Relaxed structures from a DFT study of the etch step *Al + *NH2 + HF(g) + NH3(g) → *Al-F + NH3(g) + NH3(g) (HF turning NH2 into NH3, with NH3 as the proton's relay) on AlN(0001), with NH2 on three in four of the top Al atoms and NH3 on the rest

They can include metastable forms, forms that only their symmetry keeps from distorting, and reference structures, such as a clean host or a free molecule. Many lattices were held, and may come from another functional. Learned potentials proposed many of the starting structures, and made any amorphous part.

A slab (48 Al, 1 F, 40 H and 61 N atoms), relaxed in r2SCAN+rVV10 with the first 57 atoms held:
150
Lattice="10.7517 0 0 -5.3759 9.3113 0 0 0 27.5" pbc="T T F"
H 1.787 0.009 6
H -0.886 1.552 6
H 1.786 3.095 6
H 7.163 3.113 6
H 4.49 4.656 6
H 1.787 6.216 6
H 7.163 6.199 6
H -0.885 7.759 6
H 1.787 9.303 6
N 7.169 0.002 7.022
N 4.48 1.552 7.023
N 9.854 1.552 7.022
N 1.793 3.106 7.022
N 7.169 3.103 7.022
N -0.896 4.656 7.023
N 4.478 4.656 7.022
N -3.583 6.209 7.023
N 1.793 6.206 7.022
N -0.897 7.76 7.023
N 4.48 7.759 7.023
N -3.583 9.31 7.023
Al 3.621 0.063 7.587
Al 0.896 1.552 7.617
Al 6.199 1.552 7.587
Al 3.62 3.041 7.587
Al -1.755 3.167 7.587
Al 0.823 4.656 7.587
Al 6.272 4.656 7.617
Al -1.755 6.144 7.587
Al 3.62 6.271 7.587
Al 0.896 7.76 7.617
Al 6.199 7.759 7.587
Al 3.621 9.248 7.587
N 3.584 0 9.482
N 8.96 0 9.482
N 0.896 1.552 9.482
N 6.272 1.552 9.482
N -1.792 3.104 9.482
N 3.584 3.104 9.482
N 0.896 4.656 9.482
N 6.272 4.656 9.482
N -1.792 6.207 9.482
N 3.584 6.207 9.482
N -4.48 7.759 9.482
N 0.896 7.759 9.482
Al 1.792 0 10.07
Al 7.168 0 10.07
Al -0.896 1.552 10.07
Al 4.48 1.552 10.07
Al 1.792 3.104 10.07
Al 7.168 3.104 10.07
Al -0.896 4.656 10.07
Al 4.48 4.656 10.07
Al -3.584 6.207 10.07
Al 1.792 6.207 10.07
Al -0.896 7.759 10.07
Al 4.48 7.759 10.07
N 1.789 0.006 11.946
N -0.89 1.552 11.949
N 7.166 3.109 11.947
N 7.163 6.204 11.946
N -0.891 7.757 11.946
N 1.79 9.305 11.946
N 4.479 1.554 11.956
N 1.789 3.103 11.954
N -0.894 4.655 11.954
N 4.482 4.655 11.953
N 1.793 6.209 11.954
N 4.48 7.758 11.957
Al 8.958 0.005 12.557
Al 0.898 1.554 12.583
Al 6.279 1.551 12.552
Al 3.578 3.109 12.569
Al 8.958 3.101 12.558
Al 0.899 4.658 12.574
Al 6.27 4.656 12.581
Al -1.797 6.208 12.555
Al 3.583 6.202 12.573
Al -4.473 7.762 12.558
Al 0.897 7.756 12.579
Al -1.794 9.304 12.551
N 8.956 0.006 14.435
N 6.28 1.549 14.428
N 8.957 3.1 14.433
N -1.804 6.208 14.429
N -4.47 7.769 14.436
N -1.792 9.302 14.425
N 0.901 1.556 14.463
N 3.576 3.102 14.455
N 0.894 4.663 14.462
N 6.269 4.655 14.46
N 3.591 6.203 14.462
N 0.896 7.756 14.457
Al 4.486 1.543 14.956
Al -0.909 4.657 14.989
Al 4.487 7.77 14.976
Al 1.802 0.009 15.066
Al 7.165 0.001 15.065
Al -0.896 1.554 15.067
Al 1.782 3.109 15.096
Al 7.171 3.101 15.067
Al 4.485 4.644 15.09
Al 1.795 6.216 15.092
Al 7.159 6.209 15.066
Al -0.897 7.751 15.052
N 1.905 0.083 16.931
N -0.863 1.499 16.928
N 4.525 1.463 16.891
N 1.671 3.148 16.939
N 7.208 3.137 16.926
N 4.521 4.497 16.937
N -1.002 4.673 16.923
N 1.933 6.305 16.931
N 7.062 6.25 16.927
N -0.898 7.651 16.899
N 4.573 7.841 16.91
N 1.77 9.3 16.942
H 5.364 0.919 17.162
H 3.649 0.995 17.196
H -0.053 2.053 17.22
H 6.328 3.552 17.238
H -1.887 4.203 17.2
H 5.427 7.324 17.204
H 1.871 8.301 17.166
H 4.623 8.842 17.189
H 7.999 0.403 17.313
H 1.111 0.573 17.332
H 4.596 2.415 17.263
H -0.221 4.16 17.335
H 7.025 5.32 17.333
H -0.992 5.653 17.257
H 2.714 5.773 17.298
H -2.852 6.654 17.34
H 3.734 7.421 17.316
H -0.009 7.858 17.333
H 9.111 1.975 17.375
H 7.214 2.222 17.366
H 1.755 4.035 17.418
H 3.676 4.175 17.392
H -1.575 8.232 17.379
H -3.515 8.476 17.364
H 2.031 2.413 17.533
H 4.976 5.184 17.525
H 1.182 6.226 17.608
H 0.91 9.08 18.897
F 0.366 6.156 19.534
H 0.406 7.148 19.638
N 0.471 8.687 19.738
H -0.464 9.077 19.806
H 0.993 9.011 20.546

A slab (48 Al, 1 F, 40 H and 61 N atoms), relaxed in r2SCAN+rVV10 with the first 57 atoms held:
150
Lattice="10.7517 0 0 -5.3759 9.3113 0 0 0 27.5" pbc="T T F"
H 1.787 0.009 6
H -0.886 1.552 6
H 1.786 3.095 6
H 7.163 3.113 6
H 4.49 4.656 6
H 1.787 6.216 6
H 7.163 6.199 6
H -0.885 7.759 6
H 1.787 9.303 6
N 7.169 0.002 7.022
N 4.48 1.552 7.023
N 9.854 1.552 7.022
N 1.793 3.106 7.022
N 7.169 3.103 7.022
N -0.896 4.656 7.023
N 4.478 4.656 7.022
N -3.583 6.209 7.023
N 1.793 6.206 7.022
N -0.897 7.76 7.023
N 4.48 7.759 7.023
N -3.583 9.31 7.023
Al 3.621 0.063 7.587
Al 0.896 1.552 7.617
Al 6.199 1.552 7.587
Al 3.62 3.041 7.587
Al -1.755 3.167 7.587
Al 0.823 4.656 7.587
Al 6.272 4.656 7.617
Al -1.755 6.144 7.587
Al 3.62 6.271 7.587
Al 0.896 7.76 7.617
Al 6.199 7.759 7.587
Al 3.621 9.248 7.587
N 3.584 0 9.482
N 8.96 0 9.482
N 0.896 1.552 9.482
N 6.272 1.552 9.482
N -1.792 3.104 9.482
N 3.584 3.104 9.482
N 0.896 4.656 9.482
N 6.272 4.656 9.482
N -1.792 6.207 9.482
N 3.584 6.207 9.482
N -4.48 7.759 9.482
N 0.896 7.759 9.482
Al 1.792 0 10.07
Al 7.168 0 10.07
Al -0.896 1.552 10.07
Al 4.48 1.552 10.07
Al 1.792 3.104 10.07
Al 7.168 3.104 10.07
Al -0.896 4.656 10.07
Al 4.48 4.656 10.07
Al -3.584 6.207 10.07
Al 1.792 6.207 10.07
Al -0.896 7.759 10.07
Al 4.48 7.759 10.07
N 1.786 0.009 11.943
N 1.794 6.204 11.948
N 7.166 6.2 11.947
N -0.895 7.759 11.941
N -0.894 1.554 11.954
N 4.481 1.558 11.954
N 1.79 3.104 11.954
N 7.165 3.107 11.955
N -0.895 4.653 11.953
N 4.485 4.653 11.953
N 4.481 7.759 11.956
N 1.79 9.308 11.95
Al 3.579 0.001 12.546
Al 8.96 0.003 12.558
Al 0.896 1.557 12.582
Al 6.274 1.553 12.561
Al 3.579 3.109 12.574
Al 8.958 3.106 12.573
Al 0.895 4.656 12.575
Al 6.272 4.655 12.589
Al -1.793 6.207 12.558
Al 3.586 6.2 12.564
Al -4.469 7.759 12.553
Al 0.894 7.751 12.559
N 3.574 0.01 14.411
N -1.79 6.214 14.429
N 3.595 6.201 14.446
N 0.896 7.749 14.424
N -4.462 7.764 14.428
N 3.578 9.307 14.446
N 6.273 1.54 14.454
N 0.89 1.561 14.461
N 3.576 3.105 14.462
N 8.954 3.11 14.456
N 0.891 4.664 14.461
N 6.274 4.653 14.472
Al 4.475 1.541 14.989
Al -0.906 4.679 15.029
Al -0.899 7.778 15.046
Al 4.5 7.754 14.969
Al 1.775 9.291 15.009
Al 1.797 0.012 15.052
Al 9.851 1.556 15.068
Al 1.777 3.114 15.099
Al 7.167 3.099 15.093
Al 4.485 4.649 15.092
Al -3.572 6.209 15.073
Al 1.796 6.216 15.066
N -0.876 7.976 16.829
N 1.849 0.141 16.908
N 9.819 1.469 16.938
N 4.369 1.573 16.925
N 7.165 3.115 16.949
N 1.641 3.194 16.939
N 4.517 4.542 16.942
N 7.119 6.264 16.931
N 1.954 6.378 16.895
N 4.662 7.78 16.906
N 1.963 9.133 16.925
N -0.958 4.591 16.958
H 2.059 8.065 17.021
H 3.418 1.188 17.135
H 5.558 7.284 17.144
H -0.259 3.876 17.195
H -1.879 4.202 17.224
H 4.697 8.763 17.221
H 8.206 0.25 17.262
H 1.034 0.583 17.314
H -0.104 1.955 17.281
H 9.064 2.018 17.34
H 4.467 2.541 17.251
H 6.296 3.545 17.266
H 2.722 5.822 17.251
H -2.78 6.696 17.289
H -1.583 8.532 17.283
H 5.014 0.969 17.432
H 7.203 2.234 17.45
H 1.658 4.095 17.402
H 3.665 4.281 17.423
H 7.095 5.351 17.374
H 3.877 7.315 17.358
H -3.451 8.563 17.392
H 5.032 5.199 17.514
H -0.493 7.347 17.541
H 6.598 0.01 17.616
H 1.97 2.487 17.58
H -0.716 5.38 17.616
H 1.198 6.327 17.603
F -0.017 6.289 18.777
H 0.264 8.096 19.314
N 0.346 9.119 19.43
H 4.824 0.111 19.795
H 1.01 9.278 20.182

A slab (48 Al, 1 F, 40 H and 61 N atoms), relaxed in r2SCAN+rVV10 with the first 57 atoms held:
150
Lattice="10.7517 0 0 -5.3759 9.3113 0 0 0 27.5" pbc="T T F"
H 1.787 0.009 6
H -0.886 1.552 6
H 1.786 3.095 6
H 7.163 3.113 6
H 4.49 4.656 6
H 1.787 6.216 6
H 7.163 6.199 6
H -0.885 7.759 6
H 1.787 9.303 6
N 7.169 0.002 7.022
N 4.48 1.552 7.023
N 9.854 1.552 7.022
N 1.793 3.106 7.022
N 7.169 3.103 7.022
N -0.896 4.656 7.023
N 4.478 4.656 7.022
N -3.583 6.209 7.023
N 1.793 6.206 7.022
N -0.897 7.76 7.023
N 4.48 7.759 7.023
N -3.583 9.31 7.023
Al 3.621 0.063 7.587
Al 0.896 1.552 7.617
Al 6.199 1.552 7.587
Al 3.62 3.041 7.587
Al -1.755 3.167 7.587
Al 0.823 4.656 7.587
Al 6.272 4.656 7.617
Al -1.755 6.144 7.587
Al 3.62 6.271 7.587
Al 0.896 7.76 7.617
Al 6.199 7.759 7.587
Al 3.621 9.248 7.587
N 3.584 0 9.482
N 8.96 0 9.482
N 0.896 1.552 9.482
N 6.272 1.552 9.482
N -1.792 3.104 9.482
N 3.584 3.104 9.482
N 0.896 4.656 9.482
N 6.272 4.656 9.482
N -1.792 6.207 9.482
N 3.584 6.207 9.482
N -4.48 7.759 9.482
N 0.896 7.759 9.482
Al 1.792 0 10.07
Al 7.168 0 10.07
Al -0.896 1.552 10.07
Al 4.48 1.552 10.07
Al 1.792 3.104 10.07
Al 7.168 3.104 10.07
Al -0.896 4.656 10.07
Al 4.48 4.656 10.07
Al -3.584 6.207 10.07
Al 1.792 6.207 10.07
Al -0.896 7.759 10.07
Al 4.48 7.759 10.07
N 1.782 0.008 11.935
N -0.893 1.553 11.95
N 4.483 1.552 11.948
N -3.579 6.203 11.949
N 1.786 6.211 11.944
N -0.89 7.765 11.94
N 7.161 -0.001 11.959
N 1.802 3.099 11.959
N 7.161 3.106 11.951
N 4.484 4.647 11.958
N -0.894 4.659 11.958
N 4.48 7.759 11.952
Al 8.955 0.003 12.549
Al 8.953 3.104 12.548
Al 3.578 6.199 12.539
Al -4.467 7.762 12.541
Al 3.58 0.003 12.565
Al 0.9 1.553 12.571
Al 6.258 1.556 12.58
Al 3.598 3.083 12.605
Al 0.904 4.653 12.555
Al 6.275 4.658 12.574
Al -1.782 6.229 12.575
Al 0.885 7.756 12.578
N 3.535 0.001 14.4
N 8.953 3.101 14.427
N 0.909 4.655 14.44
N 3.578 6.21 14.416
N -4.471 7.758 14.419
N 3.58 9.307 14.438
N 0.885 1.56 14.455
N 6.288 1.563 14.471
N 3.615 3.08 14.499
N 6.282 4.664 14.46
N -1.767 6.234 14.451
N 0.913 7.745 14.455
Al 4.497 7.749 14.935
Al 1.799 0.009 15.023
Al -0.897 1.557 15.029
Al 7.169 3.113 15.046
Al -0.894 4.661 14.971
Al 4.487 4.671 15.044
Al -3.558 6.218 15.044
Al 1.799 6.205 15.035
Al 1.769 9.31 15.012
Al 1.806 3.102 15.055
Al 4.528 1.469 15.246
Al -0.853 7.82 15.204
N -0.481 9.26 16.439
H -1.425 9.271 16.839
N 1.918 0.089 16.899
N 9.859 1.47 16.916
N 1.634 3.143 16.925
N 7.204 3.144 16.929
N -0.902 4.439 16.895
N 4.466 4.895 16.904
N 7.116 6.237 16.922
N 1.783 6.388 16.917
F -0.978 6.988 16.87
N 4.702 7.776 16.884
N 2.21 9.183 16.945
H 8.532 0.254 17.109
H 5.593 7.26 17.097
H 2.213 8.151 17.129
N 4.356 2.249 17.193
H -0.041 3.918 17.16
H -1.769 3.955 17.175
H 3.681 5.44 17.233
H 0.85 6.727 17.153
H 4.779 8.749 17.205
H -0.057 1.927 17.27
H 9.119 2.029 17.332
H 1.818 2.213 17.293
H 4.295 3.291 17.313
H 6.402 3.614 17.335
H 7.224 5.297 17.296
H -0.899 5.376 17.296
H 5.289 5.352 17.281
H -2.809 6.704 17.282
H 0.062 9.125 17.275
H 1.078 0.408 17.37
H 7.21 2.236 17.378
H 2.313 3.73 17.396
H 3.932 7.319 17.367
H -3.246 8.522 17.362
H 1.855 5.541 17.471
H 3.54 1.768 17.562
H 6.991 0.241 17.682
H 5.148 1.902 17.718
H -0.326 7.861 18.836
N 0.231 8.504 19.399
H 0.891 7.937 19.921
H -0.4 8.918 20.078

A slab (48 Al, 1 F, 40 H and 61 N atoms), relaxed in r2SCAN+rVV10 with the first 57 atoms held:
150
Lattice="10.7517 0 0 -5.3759 9.3113 0 0 0 27.5" pbc="T T F"
H 1.787 0.009 6
H -0.886 1.552 6
H 1.786 3.095 6
H 7.163 3.113 6
H 4.49 4.656 6
H 1.787 6.216 6
H 7.163 6.199 6
H -0.885 7.759 6
H 1.787 9.303 6
N 7.169 0.002 7.022
N 4.48 1.552 7.023
N 9.854 1.552 7.022
N 1.793 3.106 7.022
N 7.169 3.103 7.022
N -0.896 4.656 7.023
N 4.478 4.656 7.022
N -3.583 6.209 7.023
N 1.793 6.206 7.022
N -0.897 7.76 7.023
N 4.48 7.759 7.023
N -3.583 9.31 7.023
Al 3.621 0.063 7.587
Al 0.896 1.552 7.617
Al 6.199 1.552 7.587
Al 3.62 3.041 7.587
Al -1.755 3.167 7.587
Al 0.823 4.656 7.587
Al 6.272 4.656 7.617
Al -1.755 6.144 7.587
Al 3.62 6.271 7.587
Al 0.896 7.76 7.617
Al 6.199 7.759 7.587
Al 3.621 9.248 7.587
N 3.584 0 9.482
N 8.96 0 9.482
N 0.896 1.552 9.482
N 6.272 1.552 9.482
N -1.792 3.104 9.482
N 3.584 3.104 9.482
N 0.896 4.656 9.482
N 6.272 4.656 9.482
N -1.792 6.207 9.482
N 3.584 6.207 9.482
N -4.48 7.759 9.482
N 0.896 7.759 9.482
Al 1.792 0 10.07
Al 7.168 0 10.07
Al -0.896 1.552 10.07
Al 4.48 1.552 10.07
Al 1.792 3.104 10.07
Al 7.168 3.104 10.07
Al -0.896 4.656 10.07
Al 4.48 4.656 10.07
Al -3.584 6.207 10.07
Al 1.792 6.207 10.07
Al -0.896 7.759 10.07
Al 4.48 7.759 10.07
N 1.789 0.006 11.948
N 1.788 3.1 11.947
N 4.486 4.655 11.946
N 1.791 6.213 11.946
N 7.165 6.202 11.947
N -0.89 7.76 11.947
N 7.166 -0.001 11.952
N -0.894 1.551 11.954
N 4.481 1.553 11.955
N 7.168 3.106 11.951
N -0.897 4.653 11.958
N 4.48 7.762 11.956
Al 8.956 0.004 12.571
Al 0.893 1.553 12.583
Al 6.276 1.555 12.57
Al 3.579 3.109 12.556
Al 8.956 3.097 12.572
Al 0.903 4.658 12.557
Al 6.273 4.652 12.583
Al -1.795 6.212 12.555
Al 3.584 6.203 12.554
Al -4.473 7.759 12.557
Al 0.898 7.761 12.578
Al -1.794 9.308 12.556
N 3.575 3.111 14.433
N 0.905 4.665 14.434
N -1.792 6.214 14.432
N 3.587 6.202 14.43
N -4.469 7.756 14.433
N -1.794 9.307 14.434
N 0.893 1.555 14.463
N 6.27 1.559 14.452
N 8.961 3.096 14.461
N 6.274 4.649 14.46
N 0.898 7.761 14.455
N 3.579 9.309 14.457
Al 4.471 1.555 14.973
Al -0.896 4.659 14.966
Al 4.49 7.753 14.972
Al 1.793 0 15.067
Al 7.157 0.003 15.083
Al 9.859 1.543 15.098
Al 1.785 3.108 15.064
Al 7.174 3.106 15.108
Al 4.484 4.653 15.061
Al -3.582 6.203 15.07
Al 1.801 6.218 15.06
Al -0.895 7.758 15.06
N 1.829 0.042 16.93
N 7.006 0.082 16.925
N 9.892 1.419 16.946
N 4.374 1.599 16.908
N 7.178 3.114 16.94
N 1.698 3.168 16.926
N 4.483 4.581 16.924
N -0.771 4.75 16.886
N 7.131 6.212 16.932
N 1.888 6.314 16.924
N 4.522 7.706 16.907
N -0.877 7.763 16.941
H -0.7 5.752 17.126
H 0.959 0.48 17.241
H 3.492 1.133 17.196
H 4.385 2.592 17.205
H 0.098 4.247 17.164
H 3.657 7.229 17.222
H 5.364 7.178 17.205
H -0.066 8.351 17.177
H 7.122 1.035 17.269
H 5.174 1.101 17.308
H 5.308 5.021 17.323
H 3.716 5.104 17.336
H 7.2 5.247 17.261
H 1.149 6.889 17.314
H -1.669 8.308 17.282
H 4.571 8.668 17.264
H 8.998 1.226 17.379
H 1.632 2.249 17.352
H 2.528 3.571 17.352
H -1.552 4.372 17.422
H 1.787 5.417 17.39
H -2.819 6.667 17.358
H -3.587 8.433 17.359
H -0.409 2.139 17.499
H 6.376 3.364 17.501
H 2.109 8.751 17.544
H 7.954 2.945 17.561
H -0.932 6.906 18.858
F -2.051 4.142 19.428
H -1.643 5.054 19.587
N -1.009 6.408 19.757
H -0.073 6.323 20.139
H -1.539 6.997 20.392

A slab (48 Al, 1 F, 40 H and 61 N atoms), relaxed in r2SCAN+rVV10 with the first 57 atoms held:
150
Lattice="10.7517 0 0 -5.3759 9.3113 0 0 0 27.5" pbc="T T F"
H 1.787 0.009 6
H -0.886 1.552 6
H 1.786 3.095 6
H 7.163 3.113 6
H 4.49 4.656 6
H 1.787 6.216 6
H 7.163 6.199 6
H -0.885 7.759 6
H 1.787 9.303 6
N 7.169 0.002 7.022
N 4.48 1.552 7.023
N 9.854 1.552 7.022
N 1.793 3.106 7.022
N 7.169 3.103 7.022
N -0.896 4.656 7.023
N 4.478 4.656 7.022
N -3.583 6.209 7.023
N 1.793 6.206 7.022
N -0.897 7.76 7.023
N 4.48 7.759 7.023
N -3.583 9.31 7.023
Al 3.621 0.063 7.587
Al 0.896 1.552 7.617
Al 6.199 1.552 7.587
Al 3.62 3.041 7.587
Al -1.755 3.167 7.587
Al 0.823 4.656 7.587
Al 6.272 4.656 7.617
Al -1.755 6.144 7.587
Al 3.62 6.271 7.587
Al 0.896 7.76 7.617
Al 6.199 7.759 7.587
Al 3.621 9.248 7.587
N 3.584 0 9.482
N 8.96 0 9.482
N 0.896 1.552 9.482
N 6.272 1.552 9.482
N -1.792 3.104 9.482
N 3.584 3.104 9.482
N 0.896 4.656 9.482
N 6.272 4.656 9.482
N -1.792 6.207 9.482
N 3.584 6.207 9.482
N -4.48 7.759 9.482
N 0.896 7.759 9.482
Al 1.792 0 10.07
Al 7.168 0 10.07
Al -0.896 1.552 10.07
Al 4.48 1.552 10.07
Al 1.792 3.104 10.07
Al 7.168 3.104 10.07
Al -0.896 4.656 10.07
Al 4.48 4.656 10.07
Al -3.584 6.207 10.07
Al 1.792 6.207 10.07
Al -0.896 7.759 10.07
Al 4.48 7.759 10.07
N 1.79 0.008 11.945
N -0.893 1.55 11.95
N 1.787 3.102 11.95
N 4.484 4.65 11.949
N 1.793 6.212 11.949
N 7.163 6.203 11.945
N -0.889 7.756 11.946
N 4.482 1.554 11.956
N 7.169 3.108 11.952
N -0.895 4.654 11.958
N 4.477 7.759 11.959
N 1.787 9.31 11.951
Al -4.473 7.762 12.549
Al -1.791 9.305 12.548
Al 8.952 0.006 12.566
Al 0.893 1.555 12.58
Al 6.279 1.556 12.569
Al 3.576 3.106 12.564
Al 8.961 3.096 12.569
Al 0.903 4.661 12.565
Al 6.272 4.654 12.58
Al -1.797 6.211 12.554
Al 3.584 6.196 12.561
Al 0.898 7.759 12.582
N 8.946 -0.001 14.447
N 3.567 3.097 14.447
N 0.903 4.672 14.447
N -1.805 6.211 14.431
N 3.595 6.188 14.443
N -4.469 7.767 14.425
N -1.788 9.299 14.422
N 0.892 1.555 14.458
N 6.277 1.564 14.452
N -1.782 3.095 14.451
N 6.272 4.658 14.459
N 0.898 7.757 14.459
Al 4.484 7.758 14.946
Al 1.802 0.01 15.048
Al 4.477 1.543 14.965
Al -0.896 4.662 14.967
Al 7.156 0.001 15.096
Al 9.853 1.536 15.102
Al 1.771 3.108 15.076
Al 7.18 3.115 15.087
Al 4.486 4.63 15.075
Al 1.809 6.221 15.081
Al 7.158 6.214 15.06
Al -0.895 7.751 15.058
N 1.878 0.067 16.917
N 7.005 0.069 16.937
N 9.903 1.411 16.938
N 4.442 1.467 16.895
N 1.602 3.158 16.919
N 7.328 3.228 16.929
N 4.551 4.438 16.917
N -0.915 4.743 16.897
N 7.085 6.242 16.945
N 1.939 6.346 16.918
N -0.863 7.651 16.922
N 4.563 7.732 16.863
H 5.39 7.171 17.138
H 1.01 0.515 17.221
H 5.248 0.894 17.196
H 3.551 1.017 17.184
H -1.808 4.343 17.218
H 7.104 5.257 17.227
H -0.844 5.744 17.178
H 3.695 7.342 17.244
H -0.025 8.142 17.238
H 4.672 8.69 17.216
H 4.529 2.424 17.254
H -0.132 4.185 17.255
H -2.793 6.607 17.318
H -3.56 8.434 17.287
H 7.235 0.947 17.383
H -0.27 2.068 17.449
H 8.014 2.628 17.37
H 1.811 4.031 17.386
H 3.689 4.216 17.397
H 2.592 5.766 17.425
H -1.619 8.162 17.37
H 9.18 1.046 17.542
H 1.917 2.387 17.495
H 6.482 3.267 17.484
H 5.088 5.076 17.492
H 1.141 6.537 17.509
H 2.014 8.629 17.497
H 6.439 7.204 19.018
H -3.888 8.689 19.54
F 3.835 8.813 19.52
H 4.758 8.455 19.611
N -4.532 7.922 19.713
H -4.318 7.543 20.629

A slab (48 Al, 1 F, 40 H and 61 N atoms), relaxed in r2SCAN+rVV10 with the first 57 atoms held:
150
Lattice="10.7517 0 0 -5.3759 9.3113 0 0 0 27.5" pbc="T T F"
H 1.787 0.009 6
H -0.886 1.552 6
H 1.786 3.095 6
H 7.163 3.113 6
H 4.49 4.656 6
H 1.787 6.216 6
H 7.163 6.199 6
H -0.885 7.759 6
H 1.787 9.303 6
N 7.169 0.002 7.022
N 4.48 1.552 7.023
N 9.854 1.552 7.022
N 1.793 3.106 7.022
N 7.169 3.103 7.022
N -0.896 4.656 7.023
N 4.478 4.656 7.022
N -3.583 6.209 7.023
N 1.793 6.206 7.022
N -0.897 7.76 7.023
N 4.48 7.759 7.023
N -3.583 9.31 7.023
Al 3.621 0.063 7.587
Al 0.896 1.552 7.617
Al 6.199 1.552 7.587
Al 3.62 3.041 7.587
Al -1.755 3.167 7.587
Al 0.823 4.656 7.587
Al 6.272 4.656 7.617
Al -1.755 6.144 7.587
Al 3.62 6.271 7.587
Al 0.896 7.76 7.617
Al 6.199 7.759 7.587
Al 3.621 9.248 7.587
N 3.584 0 9.482
N 8.96 0 9.482
N 0.896 1.552 9.482
N 6.272 1.552 9.482
N -1.792 3.104 9.482
N 3.584 3.104 9.482
N 0.896 4.656 9.482
N 6.272 4.656 9.482
N -1.792 6.207 9.482
N 3.584 6.207 9.482
N -4.48 7.759 9.482
N 0.896 7.759 9.482
Al 1.792 0 10.07
Al 7.168 0 10.07
Al -0.896 1.552 10.07
Al 4.48 1.552 10.07
Al 1.792 3.104 10.07
Al 7.168 3.104 10.07
Al -0.896 4.656 10.07
Al 4.48 4.656 10.07
Al -3.584 6.207 10.07
Al 1.792 6.207 10.07
Al -0.896 7.759 10.07
Al 4.48 7.759 10.07
N 1.79 0.007 11.944
N 1.786 3.103 11.948
N 4.484 4.652 11.948
N 1.793 6.212 11.949
N 7.163 6.202 11.945
N -0.89 7.756 11.946
N -0.893 1.549 11.952
N 4.481 1.554 11.956
N 7.17 3.108 11.952
N -0.894 4.653 11.958
N 4.477 7.76 11.956
N 1.788 9.31 11.952
Al -4.474 7.762 12.548
Al -1.793 9.306 12.549
Al 8.954 0.004 12.569
Al 0.895 1.555 12.583
Al 6.277 1.557 12.567
Al 3.575 3.108 12.564
Al 8.961 3.096 12.571
Al 0.904 4.659 12.567
Al 6.27 4.653 12.581
Al -1.797 6.209 12.553
Al 3.586 6.199 12.562
Al 0.898 7.759 12.579
N 3.564 3.102 14.442
N 0.905 4.674 14.45
N -1.802 6.207 14.43
N 3.598 6.193 14.441
N -4.471 7.766 14.421
N -1.791 9.3 14.423
N 0.896 1.554 14.459
N 6.273 1.565 14.452
N -1.782 3.095 14.456
N 6.271 4.654 14.459
N 0.896 7.759 14.457
N 3.571 9.309 14.454
Al 4.469 1.549 14.964
Al -0.892 4.66 14.972
Al -0.9 7.749 15.045
Al 4.488 7.756 14.965
Al 1.797 0.003 15.053
Al 7.152 0.005 15.082
Al 9.861 1.538 15.097
Al 1.772 3.114 15.093
Al 7.178 3.114 15.089
Al 4.484 4.634 15.079
Al 1.814 6.223 15.076
Al 7.157 6.212 15.057
N 1.861 0.06 16.917
N 6.982 0.053 16.931
N 9.883 1.384 16.94
N 4.408 1.509 16.895
N 1.617 3.12 16.918
N 7.286 3.223 16.934
N 4.506 4.44 16.919
N -0.956 4.764 16.903
N 7.042 6.24 16.92
N 1.917 6.396 16.915
N -0.889 7.713 16.928
N 4.554 7.724 16.893
H 1.016 0.541 17.231
H 5.206 0.958 17.232
H 3.515 1.061 17.183
H 4.476 2.48 17.232
H -1.86 4.363 17.197
H 7.048 5.274 17.247
H -0.92 5.765 17.166
H 5.396 7.174 17.17
H 3.678 7.3 17.231
H -0.065 8.28 17.162
H 4.644 8.694 17.224
H -0.191 4.249 17.343
H 3.611 4.22 17.342
H -1.67 8.266 17.276
H 7.181 0.928 17.396
H 9.051 1.112 17.443
H 7.942 2.648 17.443
H 1.047 6.603 17.39
H -2.913 6.666 17.383
H -3.591 8.459 17.355
H 2.005 8.588 17.449
H -0.347 2.074 17.469
H 1.83 2.293 17.461
H 6.424 3.335 17.457
H 1.66 3.908 17.549
H 4.987 5.109 17.508
H 2.372 5.675 17.459
H -0.536 7.136 18.892
F 1.063 4.663 19.439
H 0.595 5.538 19.61
N -0.126 6.851 19.791
H 0.508 7.591 20.078
H -0.868 6.802 20.481
